Relaxed structures from a DFT study of interstitial H in amorphous Ga2O3

They can include metastable forms and reference structures, such as a clean host or a free molecule. Learned potentials proposed many of the starting structures, and made any amorphous part.

A periodic cell (Ga72HO108, charge -1), relaxed in r2SCAN:
181
Lattice="12.8758 0 0 0 12.8758 0 0 0 12.8758" pbc="T T T"
O 12.749 6.202 0.02
O 1.701 0.854 0.09
O 0.026 3.162 0.066
Ga 1.122 7.651 0.135
O 2.966 3.512 0.176
O 2.585 8.915 0.213
Ga 11.133 9.514 0.186
O 7.944 6.195 0.341
H 5.373 9.818 0.332
O 1.311 11.138 0.33
Ga 11.301 2.229 0.714
Ga 3.91 7.867 0.832
Ga 1.512 2.496 0.874
O 2.588 6.522 0.878
Ga 6.613 10.597 0.911
O 8.059 11.996 0.919
O 12.047 0.498 1.023
Ga 4.743 3.141 0.952
O 12.741 8.853 0.96
O 4.629 1.254 1.151
O 10.708 4.347 1.173
Ga 6.774 7.365 1.244
O 6.338 4.101 1.323
O 9.495 2 1.436
O 7.627 9 1.377
Ga 12.18 5.406 1.515
O 10.437 9.405 1.912
Ga 1.234 10.414 2.028
Ga 8.753 0.407 2.087
Ga 2.63 5.21 2.178
O 4.774 8.571 2.292
O 5.589 11.447 2.294
O 3.836 3.779 2.536
O 0.791 4.845 2.49
Ga 5.481 0.368 2.584
O 11.697 2.384 2.636
O 11.39 6.717 2.571
O 1.539 2.342 2.731
Ga 11.935 8.468 2.688
O 7.149 1.165 2.777
O 6.323 6.459 2.832
Ga 8.842 9.271 2.797
O 2.734 11.053 2.772
Ga 11.935 0.189 2.855
Ga 6.99 4.731 2.896
Ga 9.964 3.186 3.001
O 8.812 4.72 3.088
O 0.947 8.785 3.104
O 12.794 11.355 3.115
Ga 4.296 10.319 3.158
O 10.119 12.767 3.269
O 3.341 6.313 3.508
Ga 0.082 3.38 3.557
O 8.883 7.55 3.641
Ga 10.083 6.006 3.712
O 8.087 10.635 3.665
Ga 3.151 2.47 3.768
Ga 4.91 7.378 3.818
O 4.39 1.023 3.936
O 11.17 4.397 4.089
O 6.405 3.64 4.286
O 9.214 2.158 4.443
O 11.383 9.123 4.412
Ga 7.369 1.995 4.498
O 12.208 0.87 4.618
Ga 1.978 8.448 4.56
O 3.755 8.834 4.565
O 6.197 8.387 4.779
Ga 12.591 10.481 4.775
O 4.654 11.215 4.885
Ga 10.322 0.681 5.072
O 2.222 1.391 5.125
Ga 7.707 7.433 5.088
O 6.904 0.294 5.25
O 3.099 3.813 5.234
Ga 7.778 11.432 5.22
O 0.395 3.832 5.337
Ga 3.152 5.641 5.266
Ga 3.593 12.774 5.31
O 10.743 6.48 5.44
O 1.746 6.88 5.495
O 4.978 6.071 5.594
O 1.084 9.583 5.724
Ga 10.531 8.271 5.824
Ga 5.18 9.668 5.795
Ga 0.552 0.215 5.937
Ga 11.821 4.945 5.9
O 7.745 5.683 5.856
Ga 6.214 4.517 5.987
O 9.321 12.128 5.978
O 12.055 11.668 6.067
O 2.083 11.978 6.079
Ga 1.704 2.831 6.202
O 8.732 8.494 6.204
O 6.801 10.468 6.502
O 6.835 2.698 6.59
Ga 6.27 0.841 6.879
O 10.381 1.391 6.884
O 4.493 0.471 6.987
O 0.527 1.592 7.169
O 4.525 8.652 7.213
Ga 1.884 10.412 7.229
O 12.806 5.963 7.302
Ga 1.364 7.086 7.321
O 11.246 9.158 7.252
O 10.985 4.22 7.46
O 3.002 6.155 7.581
Ga 5.019 6.869 7.569
Ga 9.333 0.055 7.664
Ga 8.286 6.054 7.675
Ga 7.516 9.141 7.656
O 5.245 4.878 7.772
O 6.897 7.329 7.755
Ga 11.664 10.912 7.797
O 2.376 3.185 7.896
O 7.652 0.668 8.08
Ga 11.013 2.522 8.173
O 3.474 10.798 8.207
O 0.557 11.338 8.164
Ga 7.795 2.656 8.334
O 9.879 6.673 8.267
O 1.443 8.666 8.257
Ga 3.397 4.574 8.375
O 7.742 4.539 8.537
Ga 11.51 5.685 8.645
Ga 3.846 12.591 8.569
O 10.506 12.054 8.733
Ga 1.241 2.023 8.923
Ga 10.503 8.504 8.867
O 8.873 9.307 8.903
Ga 4.546 9.309 9.01
O 6.385 9.858 9.133
O 2.246 0.424 9.225
O 9.405 2.347 9.236
O 12.315 2.322 9.422
O 6.216 2.622 9.386
Ga 6.003 4.458 9.499
O 4.793 7.423 9.508
O 11.865 7.434 9.497
O 11.674 9.997 9.666
Ga 0.428 8.993 9.846
Ga 1.035 12.015 9.78
O 5.237 12.675 9.774
O 4.054 4.41 10.049
O 12.252 5.029 10.271
Ga 7.806 9.823 10.405
O 1.565 3.01 10.533
O 1.53 10.427 10.533
Ga 10.851 11.664 10.672
O 4.184 9.764 10.785
O 12.627 12.727 10.829
Ga 5.787 1.589 10.861
O 6.521 5.522 10.898
Ga 12.613 3.347 11.014
Ga 5.877 7.252 10.974
Ga 5.175 11.299 10.994
Ga 9.149 1.963 11.077
O 9.186 10.809 11.097
O 3.941 1.499 11.214
Ga 3.259 3.242 11.231
O 0.67 7.832 11.238
O 7.545 8.125 11.172
Ga 11.896 6.695 11.275
O 7.443 0.982 11.37
O 10.059 5.866 11.359
O 9.905 0.329 11.501
O 6.814 11.034 11.715
O 10.806 2.838 11.757
O 8.38 3.547 11.915
Ga 8.325 12.269 11.949
O 5.515 3.22 12.048
Ga 8.944 7.203 11.987
O 10.506 8.189 11.993
Ga 2.644 10.371 11.994
O 3.9 11.742 12.303
Ga 9.917 4.393 12.389
Ga 6.897 4.481 12.441
O 11.497 11.112 12.392
Ga 3.454 0.543 12.74
Ga 0.074 12.365 12.651
O 5.381 7.232 12.807

A periodic cell (Ga72HO108, charge -1), relaxed in HSE06:
181
Lattice="12.8758 0 0 0 12.8758 0 0 0 12.8758" pbc="T T T"
O 12.753 6.204 0.016
O 1.706 0.844 0.107
O 0.03 3.145 0.056
Ga 1.123 7.65 0.123
O 2.966 3.499 0.168
O 2.588 8.903 0.183
Ga 11.142 9.502 0.197
O 7.941 6.203 0.334
H 5.381 9.843 0.331
O 1.296 11.126 0.336
Ga 11.31 2.232 0.723
Ga 3.908 7.871 0.823
Ga 1.513 2.489 0.872
Ga 4.742 3.14 0.946
O 2.591 6.528 0.882
Ga 6.624 10.606 0.929
O 8.053 12.008 0.91
O 12.049 0.496 1.033
O 12.745 8.84 0.969
O 4.627 1.256 1.156
O 10.723 4.347 1.166
Ga 6.777 7.37 1.234
O 6.329 4.114 1.323
O 9.506 2.007 1.444
O 7.624 9.003 1.392
Ga 12.18 5.417 1.511
O 10.442 9.393 1.921
Ga 1.231 10.421 2.04
Ga 8.75 0.419 2.076
Ga 2.632 5.214 2.177
O 4.763 8.582 2.283
O 5.593 11.453 2.308
O 3.824 3.777 2.522
O 0.792 4.853 2.482
Ga 5.477 0.373 2.587
O 11.702 2.39 2.642
O 11.394 6.716 2.576
O 1.539 2.36 2.728
Ga 11.941 8.464 2.696
O 7.146 1.163 2.775
O 6.323 6.465 2.818
Ga 8.847 9.261 2.804
O 2.739 11.051 2.761
Ga 11.922 0.173 2.858
Ga 6.995 4.738 2.89
Ga 9.972 3.191 3.003
O 8.818 4.723 3.079
O 0.947 8.794 3.117
O 12.79 11.347 3.124
Ga 4.295 10.326 3.163
O 10.106 12.778 3.262
Ga 0.085 3.394 3.548
O 3.36 6.31 3.502
Ga 10.086 6.005 3.712
O 8.883 7.547 3.653
O 8.102 10.622 3.68
Ga 3.146 2.471 3.764
Ga 4.915 7.391 3.796
O 4.381 1.021 3.933
O 11.168 4.401 4.088
O 6.426 3.649 4.287
O 9.212 2.162 4.439
O 11.393 9.112 4.42
Ga 7.371 1.998 4.486
O 12.194 0.845 4.618
Ga 1.987 8.451 4.566
O 3.762 8.836 4.554
O 6.194 8.37 4.782
Ga 12.595 10.47 4.784
O 4.641 11.209 4.892
Ga 10.315 0.693 5.069
O 2.227 1.398 5.122
Ga 7.708 7.429 5.099
O 6.907 0.306 5.249
O 3.083 3.82 5.218
Ga 7.782 11.438 5.219
O 0.387 3.829 5.33
Ga 3.17 5.641 5.251
Ga 3.589 12.779 5.317
O 10.75 6.478 5.436
O 1.781 6.885 5.507
O 4.98 6.054 5.61
O 1.101 9.589 5.722
Ga 10.531 8.263 5.825
Ga 5.186 9.663 5.792
Ga 0.542 0.211 5.939
Ga 11.823 4.945 5.9
O 7.744 5.685 5.865
Ga 6.22 4.521 5.993
O 9.318 12.148 5.972
O 12.064 11.654 6.075
O 2.075 11.986 6.075
Ga 1.701 2.833 6.193
O 8.736 8.484 6.208
O 6.812 10.455 6.488
O 6.821 2.71 6.598
Ga 6.268 0.857 6.872
O 10.384 1.395 6.889
O 4.498 0.466 6.989
O 0.537 1.591 7.159
O 4.536 8.654 7.214
O 11.237 9.158 7.25
Ga 1.88 10.421 7.231
O 12.809 5.973 7.295
Ga 1.376 7.083 7.329
O 11.001 4.221 7.461
O 3.005 6.167 7.62
Ga 5.017 6.87 7.58
Ga 9.336 0.062 7.66
Ga 8.281 6.055 7.682
O 6.897 7.329 7.745
Ga 7.518 9.137 7.656
O 5.238 4.884 7.788
Ga 11.663 10.905 7.802
O 2.364 3.2 7.886
O 7.656 0.682 8.063
Ga 11.002 2.53 8.178
O 3.471 10.799 8.199
O 0.554 11.336 8.17
Ga 7.785 2.662 8.339
O 9.88 6.663 8.262
O 1.427 8.668 8.252
Ga 3.394 4.575 8.382
O 7.731 4.542 8.539
Ga 11.517 5.689 8.639
Ga 3.844 12.588 8.569
O 10.495 12.041 8.725
Ga 1.24 2.025 8.908
Ga 10.503 8.496 8.859
O 8.871 9.285 8.907
Ga 4.56 9.317 9.007
O 6.394 9.86 9.123
O 2.24 0.423 9.22
O 9.396 2.356 9.237
O 12.315 2.317 9.413
O 6.215 2.624 9.393
Ga 5.993 4.455 9.504
O 4.812 7.436 9.514
O 11.854 7.428 9.501
O 11.674 9.992 9.66
Ga 0.427 8.996 9.844
Ga 1.03 12.016 9.782
O 5.22 12.675 9.783
O 4.047 4.391 10.053
O 12.243 5.023 10.268
Ga 7.804 9.818 10.401
O 1.556 3.004 10.521
O 1.524 10.431 10.537
Ga 10.844 11.658 10.673
O 4.179 9.783 10.768
O 12.621 12.707 10.837
Ga 5.787 1.597 10.867
O 6.505 5.51 10.909
Ga 12.609 3.34 11.005
Ga 5.887 7.247 10.978
Ga 5.172 11.304 11.004
Ga 9.15 1.961 11.077
O 9.177 10.815 11.081
O 3.945 1.5 11.227
Ga 3.241 3.229 11.226
O 0.658 7.833 11.232
O 7.552 8.118 11.168
Ga 11.895 6.69 11.273
O 7.442 0.984 11.366
O 10.066 5.864 11.373
O 9.896 0.324 11.49
O 6.815 11.033 11.703
O 10.809 2.83 11.759
O 8.39 3.544 11.924
Ga 8.316 12.267 11.937
Ga 8.949 7.2 11.987
O 10.505 8.183 12.009
Ga 2.64 10.374 11.991
O 5.531 3.206 12.057
O 3.892 11.741 12.306
Ga 9.929 4.385 12.386
Ga 6.903 4.47 12.444
O 11.481 11.102 12.397
Ga 3.455 0.541 12.746
Ga 0.056 12.349 12.659
O 5.384 7.254 12.804

A periodic cell (Ga72HO108, charge -1), relaxed in r2SCAN:
181
Lattice="12.8758 0 0 0 12.8758 0 0 0 12.8758" pbc="T T T"
O 1.712 0.792 0.137
O 0.025 3.043 0.062
Ga 1.109 7.563 0.075
O 2.577 8.765 0.124
Ga 11.065 9.451 0.135
O 2.946 3.49 0.185
O 7.828 6.276 0.387
O 1.335 11.086 0.517
H 4.447 11.493 0.601
Ga 11.329 2.154 0.733
Ga 3.871 7.684 0.737
O 2.559 6.391 0.837
O 12.589 8.584 0.789
Ga 1.521 2.449 0.901
Ga 4.739 3.204 0.949
O 8.362 12.051 1.015
O 12.026 0.41 1.067
O 4.656 1.323 1.161
O 6.301 4.22 1.33
O 10.777 4.327 1.253
Ga 6.627 7.427 1.333
Ga 6.986 10.815 1.297
O 7.605 9.054 1.409
O 9.542 2.046 1.479
Ga 12.238 5.414 1.504
O 10.495 9.483 1.917
O 4.995 8.159 2.093
O 5.463 11.559 2.065
Ga 8.863 0.488 2.199
Ga 2.621 5.175 2.21
Ga 1.627 10.828 2.36
O 3.862 3.803 2.547
O 0.801 4.82 2.513
Ga 5.475 0.482 2.619
O 11.497 6.734 2.567
Ga 12.024 8.526 2.614
O 11.764 2.305 2.667
O 7.196 1.154 2.807
O 1.593 2.354 2.75
Ga 8.922 9.258 2.798
Ga 11.996 0.247 2.941
Ga 7.061 4.691 2.913
Ga 10.031 3.175 3.043
O 8.881 4.698 3.106
O 6.561 6.449 3.115
O 0.967 8.963 3.064
Ga 3.976 10.606 3.089
O 0.029 11.462 3.24
O 2.787 12.162 3.225
O 10.181 12.75 3.356
O 3.309 6.302 3.521
O 9.003 7.537 3.53
O 7.992 10.664 3.53
Ga 0.131 3.353 3.578
Ga 10.186 5.986 3.658
Ga 3.215 2.51 3.808
Ga 4.895 7.362 3.828
O 4.558 1.192 4.047
O 11.236 4.351 4.08
O 6.415 3.619 4.277
O 11.409 9.117 4.383
O 9.221 2.13 4.457
Ga 1.96 8.417 4.505
Ga 7.361 1.986 4.558
O 3.747 8.736 4.57
O 12.198 0.905 4.734
Ga 7.651 7.26 4.796
O 6.215 8.394 4.756
Ga 12.605 10.464 4.808
O 4.653 11.205 4.819
Ga 3.381 12.718 5.011
Ga 10.322 0.662 5.137
O 2.23 1.424 5.11
Ga 7.762 11.424 5.17
O 6.924 0.255 5.263
O 3.144 3.835 5.281
Ga 3.109 5.665 5.297
O 0.449 3.824 5.354
O 10.785 6.421 5.41
O 1.652 6.867 5.464
O 4.948 6.099 5.613
O 1.124 9.574 5.725
Ga 5.152 9.652 5.703
O 7.692 5.644 5.828
Ga 10.566 8.209 5.758
Ga 11.858 4.896 5.896
Ga 0.503 0.187 6.021
Ga 6.156 4.489 5.971
O 8.735 8.346 5.976
O 9.311 12.045 5.987
O 12.03 11.623 6.121
O 2.044 11.997 6.147
Ga 1.744 2.81 6.228
O 6.824 10.427 6.484
O 6.798 2.65 6.568
Ga 6.199 0.784 6.869
O 10.309 1.341 6.939
O 4.462 0.426 7.063
O 0.54 1.594 7.201
O 4.581 8.734 7.23
O 11.206 9.09 7.226
O 12.783 5.934 7.309
Ga 1.311 7.097 7.297
Ga 7.653 9.002 7.332
Ga 1.868 10.424 7.252
O 10.979 4.148 7.433
O 2.966 6.167 7.532
Ga 5 6.918 7.522
Ga 8.232 6.006 7.616
Ga 9.278 12.841 7.683
O 5.221 4.894 7.771
O 6.891 7.341 7.782
Ga 11.64 10.842 7.834
O 2.374 3.185 7.929
O 7.613 0.626 8.075
Ga 10.976 2.47 8.214
O 9.82 6.626 8.23
O 0.527 11.294 8.231
Ga 7.767 2.594 8.319
O 1.403 8.654 8.273
O 3.408 10.79 8.314
Ga 3.379 4.6 8.365
O 7.717 4.485 8.486
Ga 11.441 5.626 8.591
Ga 3.854 12.587 8.638
O 8.835 9.295 8.714
O 10.516 12.045 8.756
Ga 1.24 1.997 8.94
Ga 10.477 8.431 8.853
Ga 4.469 9.344 9.062
O 2.227 0.396 9.292
O 9.364 2.34 9.28
O 12.284 2.201 9.448
O 6.192 2.582 9.392
Ga 5.987 4.413 9.47
O 11.79 7.324 9.514
O 4.725 7.474 9.464
O 6.236 10.08 9.528
O 11.607 9.9 9.639
Ga 0.993 12.007 9.835
Ga 0.387 8.966 9.861
O 4.027 4.42 10.047
O 5.188 12.669 9.955
O 12.152 4.871 10.198
Ga 7.909 9.683 10.273
O 1.531 3.005 10.537
O 1.387 10.418 10.677
Ga 10.763 11.755 10.7
O 6.529 5.498 10.833
Ga 5.747 1.567 10.877
Ga 5.861 7.218 10.871
O 4.049 9.874 10.879
O 8.93 11.036 10.863
Ga 5.408 11.126 10.948
O 12.602 12.725 10.906
Ga 12.573 3.225 11.025
O 7.531 8.038 11.002
Ga 9.117 1.996 11.128
O 0.697 7.693 11.145
O 3.901 1.519 11.246
Ga 3.218 3.268 11.234
Ga 12.042 6.467 11.195
O 7.405 1.026 11.457
O 9.867 0.36 11.592
O 10.193 5.993 11.664
O 10.778 2.838 11.801
O 10.03 8.588 11.837
O 8.394 3.624 11.968
Ga 8.233 12.31 12.017
O 5.51 3.253 12.056
Ga 8.867 7.248 12.062
Ga 2.584 10.312 12.073
O 6.659 11.089 12.28
O 11.448 11.056 12.336
Ga 6.875 4.544 12.436
Ga 9.952 4.401 12.493
O 5.367 7.282 12.642
O 3.964 11.698 12.634
Ga 0.037 12.239 12.717
Ga 3.47 0.608 12.781
O 12.874 5.992 12.809

A periodic cell (Ga72HO108, charge -1), relaxed in HSE06:
181
Lattice="12.8758 0 0 0 12.8758 0 0 0 12.8758" pbc="T T T"
O 1.724 0.796 0.142
O 0.031 3.038 0.055
Ga 1.102 7.569 0.068
O 2.575 8.758 0.101
O 2.952 3.487 0.173
Ga 11.067 9.447 0.154
O 7.816 6.285 0.384
O 1.331 11.09 0.511
H 4.439 11.491 0.601
Ga 11.342 2.164 0.749
Ga 3.867 7.686 0.728
O 2.555 6.399 0.842
O 12.594 8.587 0.806
Ga 1.527 2.451 0.895
Ga 4.741 3.207 0.941
O 8.352 12.065 1.011
O 12.034 0.415 1.074
O 4.664 1.329 1.156
O 10.793 4.319 1.245
O 6.301 4.223 1.33
Ga 6.622 7.433 1.33
Ga 6.984 10.825 1.292
O 7.589 9.064 1.424
O 9.555 2.051 1.492
Ga 12.237 5.421 1.504
O 10.494 9.474 1.931
O 4.989 8.137 2.087
O 5.471 11.571 2.067
Ga 8.861 0.496 2.193
Ga 2.62 5.182 2.211
Ga 1.623 10.821 2.352
O 3.857 3.806 2.531
O 0.8 4.834 2.511
Ga 5.478 0.491 2.613
O 11.491 6.733 2.567
Ga 12.023 8.519 2.625
O 11.772 2.304 2.681
O 1.599 2.384 2.741
O 7.199 1.153 2.815
Ga 8.916 9.258 2.801
Ga 11.989 0.233 2.945
Ga 7.066 4.693 2.91
Ga 10.037 3.175 3.053
O 8.886 4.696 3.098
O 6.564 6.448 3.112
O 0.959 8.963 3.087
Ga 3.966 10.62 3.068
O 0.028 11.454 3.243
O 2.771 12.173 3.203
O 10.173 12.764 3.352
O 3.322 6.292 3.522
O 9.001 7.537 3.534
O 8.004 10.666 3.541
Ga 0.137 3.366 3.569
Ga 10.184 5.985 3.657
Ga 3.217 2.521 3.802
Ga 4.898 7.361 3.823
O 4.547 1.19 4.029
O 11.236 4.355 4.076
O 6.432 3.623 4.282
O 11.418 9.108 4.391
O 9.221 2.134 4.464
Ga 1.969 8.42 4.515
Ga 7.364 1.988 4.559
O 3.753 8.703 4.595
O 12.186 0.875 4.739
Ga 7.65 7.256 4.796
O 6.215 8.385 4.756
Ga 12.616 10.452 4.808
O 4.62 11.194 4.811
Ga 3.343 12.716 4.966
Ga 10.316 0.669 5.136
O 2.238 1.436 5.094
Ga 7.763 11.435 5.17
O 6.921 0.265 5.271
O 0.437 3.813 5.35
O 3.128 3.844 5.27
Ga 3.121 5.67 5.293
O 10.791 6.418 5.403
O 1.67 6.869 5.473
O 4.953 6.086 5.626
O 1.141 9.58 5.729
Ga 5.146 9.646 5.691
O 7.692 5.647 5.831
Ga 10.565 8.201 5.753
Ga 11.859 4.895 5.895
Ga 0.48 0.173 6.036
Ga 6.166 4.493 5.976
O 8.738 8.336 5.972
O 9.306 12.068 5.983
O 12.035 11.599 6.127
O 2.032 12.007 6.135
Ga 1.741 2.807 6.218
O 6.829 10.419 6.466
O 6.798 2.661 6.574
Ga 6.2 0.799 6.876
O 10.329 1.337 6.948
O 4.476 0.447 7.102
O 0.556 1.587 7.196
O 4.602 8.742 7.235
O 11.195 9.086 7.221
O 12.785 5.938 7.306
Ga 1.321 7.091 7.303
Ga 7.655 8.997 7.316
Ga 1.869 10.438 7.252
O 10.992 4.149 7.435
Ga 5.001 6.923 7.526
Ga 8.229 6.009 7.618
O 2.973 6.174 7.553
Ga 9.287 12.849 7.681
O 5.22 4.897 7.779
O 6.893 7.341 7.771
Ga 11.639 10.83 7.838
O 2.361 3.199 7.918
O 7.627 0.643 8.064
Ga 10.971 2.478 8.22
O 9.822 6.618 8.218
O 0.524 11.294 8.232
Ga 7.764 2.604 8.324
O 1.39 8.651 8.27
O 3.408 10.795 8.309
Ga 3.382 4.598 8.362
O 7.708 4.491 8.486
Ga 11.448 5.627 8.588
Ga 3.857 12.59 8.649
O 8.83 9.277 8.708
Ga 10.476 8.42 8.839
O 10.5 12.018 8.755
Ga 1.244 1.998 8.93
Ga 4.479 9.352 9.061
O 2.221 0.394 9.296
O 9.362 2.354 9.282
O 12.289 2.202 9.44
O 6.2 2.587 9.4
Ga 5.981 4.413 9.474
O 11.773 7.311 9.518
O 4.744 7.487 9.466
O 6.238 10.086 9.541
O 11.611 9.885 9.629
Ga 0.99 12.005 9.835
Ga 0.391 8.968 9.858
O 4.023 4.404 10.043
O 5.181 12.671 9.972
O 12.144 4.866 10.202
Ga 7.91 9.674 10.262
O 1.528 3.002 10.527
O 1.388 10.42 10.674
Ga 10.754 11.744 10.702
O 6.514 5.49 10.843
Ga 5.752 1.575 10.882
Ga 5.871 7.216 10.875
O 4.045 9.894 10.87
O 8.925 11.016 10.877
O 12.595 12.703 10.908
Ga 12.573 3.22 11.019
O 7.542 8.031 10.997
Ga 5.409 11.129 10.951
Ga 9.12 1.993 11.126
O 0.674 7.698 11.146
Ga 3.209 3.26 11.227
Ga 12.031 6.463 11.195
O 3.91 1.524 11.253
O 7.409 1.025 11.454
O 9.856 0.35 11.571
O 10.189 5.981 11.67
O 10.783 2.825 11.806
O 10.041 8.566 11.872
O 8.403 3.619 11.977
Ga 8.229 12.308 12.011
O 5.526 3.247 12.061
Ga 8.868 7.239 12.064
Ga 2.582 10.314 12.069
O 11.437 11.049 12.341
O 6.651 11.102 12.286
Ga 6.883 4.535 12.439
Ga 9.963 4.388 12.49
O 5.366 7.305 12.636
O 3.955 11.699 12.642
Ga 0.021 12.231 12.72
Ga 3.476 0.612 12.784
O 12.863 6.007 12.811

A periodic cell (Ga72HO108, charge -1), relaxed in r2SCAN:
181
Lattice="12.8758 0 0 0 12.8758 0 0 0 12.8758" pbc="T T T"
Ga 4.014 7.298 0.001
O 0.027 2.986 0.05
Ga 1.15 7.528 0.053
O 2.689 8.647 0.114
Ga 11.016 9.4 0.07
O 1.709 0.704 0.23
O 2.938 3.416 0.188
O 7.801 6.251 0.353
O 1.204 10.925 0.411
O 2.589 6.245 0.646
Ga 11.308 2.13 0.7
O 12.544 8.505 0.716
Ga 1.514 2.387 0.908
Ga 4.726 3.149 0.948
O 8.203 12.035 1.032
O 11.996 0.378 1.053
O 4.675 1.271 1.178
O 10.766 4.328 1.226
Ga 6.687 10.751 1.222
O 6.275 4.214 1.347
H 4.933 8.941 1.442
O 4.922 9.921 1.409
O 9.54 2.021 1.459
Ga 12.227 5.41 1.497
O 7.607 9.054 1.506
Ga 6.954 7.322 1.585
O 5.094 7.418 1.586
O 10.514 9.482 1.877
Ga 2.656 5.157 2.116
Ga 8.797 0.47 2.174
Ga 1.343 10.759 2.222
O 3.851 3.751 2.541
O 0.822 4.825 2.478
O 11.761 2.31 2.645
O 11.467 6.723 2.562
Ga 11.99 8.501 2.567
O 5.838 11.763 2.578
Ga 5.578 0.647 2.698
O 7.261 1.392 2.846
O 1.564 2.321 2.768
Ga 8.966 9.325 2.814
O 2.789 11.602 2.836
Ga 11.931 0.275 2.933
O 0.952 8.995 2.936
Ga 10.031 3.173 3.009
Ga 7.037 4.605 2.951
O 8.862 4.68 3.075
Ga 4.311 10.681 3.07
O 6.644 6.395 3.247
O 12.805 11.475 3.241
O 10.126 12.817 3.373
O 3.343 6.242 3.474
Ga 0.124 3.375 3.552
Ga 4.869 7.334 3.554
O 8.967 7.572 3.557
Ga 10.132 5.999 3.657
O 8.182 10.667 3.671
Ga 3.164 2.497 3.819
O 3.752 8.906 3.843
O 11.239 4.382 4.036
O 4.457 1.137 4.071
O 6.387 3.601 4.347
Ga 2.038 8.513 4.359
O 11.426 9.072 4.376
O 9.303 2.221 4.535
O 6.113 8.417 4.582
O 12.202 0.9 4.732
Ga 7.464 2.049 4.653
Ga 12.572 10.453 4.814
Ga 7.606 7.325 4.882
O 4.553 11.206 4.939
Ga 10.343 0.707 5.172
O 2.224 1.385 5.157
Ga 7.852 11.457 5.219
O 6.966 0.291 5.276
O 0.42 3.82 5.337
O 3.097 3.821 5.258
Ga 3.145 5.654 5.273
O 10.711 6.428 5.406
O 1.792 6.999 5.377
Ga 3.573 12.816 5.367
O 4.965 6.085 5.604
O 1.217 9.633 5.603
Ga 5.279 9.695 5.689
O 7.715 5.644 5.837
Ga 10.467 8.229 5.757
Ga 11.82 4.907 5.855
Ga 0.54 0.191 6
Ga 6.171 4.522 6.006
O 9.367 12.098 6.049
O 8.647 8.391 6.08
O 12.078 11.614 6.137
Ga 1.702 2.819 6.233
O 2.092 12.016 6.188
O 6.851 10.453 6.444
O 6.876 2.655 6.614
Ga 6.296 0.794 6.913
O 10.342 1.362 6.98
O 4.487 8.695 7.027
O 4.525 0.43 7.065
O 0.52 1.586 7.207
O 12.779 5.973 7.213
Ga 1.334 7.101 7.195
O 11.19 9.098 7.203
Ga 1.911 10.398 7.221
O 11.016 4.147 7.423
O 2.917 6.067 7.427
Ga 4.991 6.898 7.452
Ga 8.241 6.046 7.62
Ga 7.534 9.087 7.582
O 6.857 7.317 7.711
Ga 9.329 12.871 7.745
O 5.216 4.844 7.761
O 2.391 3.132 7.924
Ga 11.685 10.82 7.853
O 7.656 0.635 8.144
Ga 11.011 2.49 8.236
O 9.852 6.607 8.225
O 1.416 8.643 8.184
O 0.579 11.258 8.226
O 3.474 10.768 8.261
Ga 7.796 2.645 8.372
Ga 3.379 4.566 8.351
O 7.718 4.536 8.538
Ga 11.477 5.63 8.55
Ga 3.881 12.546 8.654
O 10.565 12.029 8.78
Ga 1.251 1.95 8.942
Ga 10.518 8.414 8.856
O 8.87 9.173 8.869
Ga 4.576 9.323 8.944
O 6.406 9.861 9.067
O 2.255 0.356 9.28
O 9.39 2.364 9.307
O 4.673 7.427 9.299
O 6.208 2.611 9.42
O 12.299 2.165 9.471
Ga 5.984 4.46 9.491
O 11.842 7.297 9.491
O 11.676 9.854 9.627
Ga 0.455 8.916 9.822
Ga 1.048 11.935 9.847
O 5.261 12.615 9.896
O 4.009 4.401 10.045
O 12.159 4.843 10.175
Ga 7.82 9.677 10.345
O 1.548 2.957 10.538
O 1.513 10.326 10.607
Ga 10.717 11.753 10.7
O 4.247 9.702 10.782
O 8.854 11.097 10.794
Ga 5.758 1.571 10.887
O 6.442 5.556 10.89
O 12.64 12.666 10.89
Ga 12.591 3.207 11.025
Ga 5.52 7.225 10.963
O 0.754 7.637 11.113
O 7.253 8.095 11.149
Ga 5.166 11.241 11.138
Ga 9.115 1.998 11.152
Ga 3.235 3.214 11.235
Ga 12.073 6.436 11.169
O 3.929 1.467 11.279
O 7.406 1.043 11.486
O 9.866 0.363 11.626
O 10.167 6.045 11.636
O 10.772 2.859 11.79
O 9.836 8.658 11.814
Ga 8.742 7.248 11.945
O 8.387 3.653 11.953
Ga 8.204 12.303 12.041
O 5.494 3.245 12.066
Ga 2.637 10.213 12.069
O 6.637 11.063 12.191
O 11.387 11.029 12.308
O 3.783 11.67 12.33
Ga 6.85 4.527 12.438
Ga 9.953 4.437 12.46
Ga 0.002 12.208 12.691
Ga 3.466 0.49 12.816
O 12.861 5.962 12.791
